Relaxed structures: I41/amd Sn(100) on P4/mcc NbTe4(100)

5 cells of Sn(100) on 2 of NbTe4(100), with [01-1] along [010]; the film is strained by +2.1% and −4.8% in the plane and +1.1% along its normal. The learned potential PET-MAD placed the film on the substrate, for up to three pairs of terminations. DFT then relaxed up to 6 Å on each side of the interface, with the rest of the substrate held and the rest of the film rigid, and the same atoms of each slab alone.

The interface (Nb8Sn40Te32), relaxed in r2SCAN+rVV10:
80
Lattice="6.5496 0 0 0 13.789 0 0 0 35.84" pbc="T T F"
Te 0.634 3.455 6.795
Te 5.909 6.892 6.795
Te 0.634 10.349 6.795
Te 5.909 13.787 6.795
Te 2.062 -0.001 7.878
Te 4.484 3.453 7.877
Te 2.062 6.894 7.878
Te 4.484 10.348 7.877
Nb 6.549 1.731 9.005
Nb 6.548 5.178 9.008
Nb 6.549 8.625 9.005
Nb 6.548 12.073 9.008
Te 4.402 0.003 9.874
Te 2.148 3.452 9.87
Te 4.402 6.898 9.874
Te 2.148 10.346 9.87
Te 1.03 0.003 11.114
Te 5.516 3.447 11.114
Te 1.03 6.897 11.114
Te 5.516 10.341 11.114
Te 5.624 0.009 13.246
Te 0.931 3.461 13.246
Te 0.936 10.351 13.24
Te 5.63 6.895 13.254
Te 2.167 0.008 14.476
Te 4.399 3.472 14.493
Te 2.17 6.889 14.497
Te 4.4 10.354 14.473
Nb 0.006 1.731 15.38
Nb 0.01 5.176 15.408
Nb 0.015 8.627 15.38
Nb 0.007 12.074 15.388
Te 4.436 0.007 16.384
Te 2.132 3.458 16.386
Te 4.456 6.905 16.402
Te 2.147 10.361 16.37
Te 0.813 0.02 17.545
Te 5.755 10.341 17.543
Te 5.745 3.425 17.567
Te 0.834 6.935 17.565
Sn 0.809 3.155 20.098
Sn 0.833 10.099 20.066
Sn 6.09 0.384 20.281
Sn 6.12 7.341 20.303
Sn 3.472 1.789 20.422
Sn 3.445 8.606 20.399
Sn 2.182 12.758 20.542
Sn 2.141 5.803 20.577
Sn 4.809 4.623 20.699
Sn 4.788 11.439 20.698
Sn 0.298 1.974 23.241
Sn 2.923 7.483 23.22
Sn 1.45 11.301 23.249
Sn 2.77 0.296 23.282
Sn 4.068 3.017 23.266
Sn 0.158 8.543 23.294
Sn 1.594 4.707 23.368
Sn 5.405 5.819 23.435
Sn 4.209 10.189 23.385
Sn 5.544 12.986 23.351
Sn 6.015 0.223 26.311
Sn 3.599 2.001 26.301
Sn 0.775 2.981 26.311
Sn 4.909 4.759 26.301
Sn 2.085 5.739 26.311
Sn 6.219 7.517 26.301
Sn 3.395 8.497 26.311
Sn 0.979 10.274 26.301
Sn 4.705 11.254 26.311
Sn 2.289 13.032 26.301
Sn 2.77 0.285 29.122
Sn 0.284 1.927 29.132
Sn 4.08 3.043 29.122
Sn 1.594 4.685 29.132
Sn 5.39 5.8 29.122
Sn 2.904 7.443 29.132
Sn 0.15 8.558 29.122
Sn 4.213 10.2 29.132
Sn 1.46 11.316 29.122
Sn 5.523 12.958 29.132

The strained slab of I41/amd Sn(100) alone (Sn40), relaxed in r2SCAN+rVV10:
40
Lattice="6.5496 0 0 0 13.789 0 0 0 22.4" pbc="T T F"
Sn 6.103 0.391 6.925
Sn 3.536 1.871 6.893
Sn 0.864 3.149 6.921
Sn 4.843 4.632 6.896
Sn 2.172 5.908 6.921
Sn 6.154 7.391 6.896
Sn 3.482 8.667 6.923
Sn 0.913 10.149 6.891
Sn 4.793 11.422 6.924
Sn 2.225 12.907 6.892
Sn 2.783 0.306 9.685
Sn 0.295 1.944 9.705
Sn 4.093 3.061 9.687
Sn 1.605 4.7 9.707
Sn 5.403 5.821 9.691
Sn 2.914 7.459 9.707
Sn 0.163 8.58 9.689
Sn 4.223 10.217 9.708
Sn 1.472 11.338 9.686
Sn 5.533 12.974 9.709
Sn 6.021 0.231 12.688
Sn 3.605 2.009 12.678
Sn 0.781 2.989 12.688
Sn 4.915 4.767 12.678
Sn 2.091 5.747 12.688
Sn 6.225 7.525 12.678
Sn 3.401 8.505 12.688
Sn 0.985 10.283 12.678
Sn 4.711 11.263 12.688
Sn 2.295 13.04 12.678
Sn 2.776 0.293 15.498
Sn 0.29 1.935 15.508
Sn 4.086 3.051 15.498
Sn 1.6 4.693 15.508
Sn 5.396 5.809 15.498
Sn 2.91 7.451 15.508
Sn 0.156 8.566 15.498
Sn 4.22 10.209 15.508
Sn 1.466 11.324 15.498
Sn 5.53 12.966 15.508
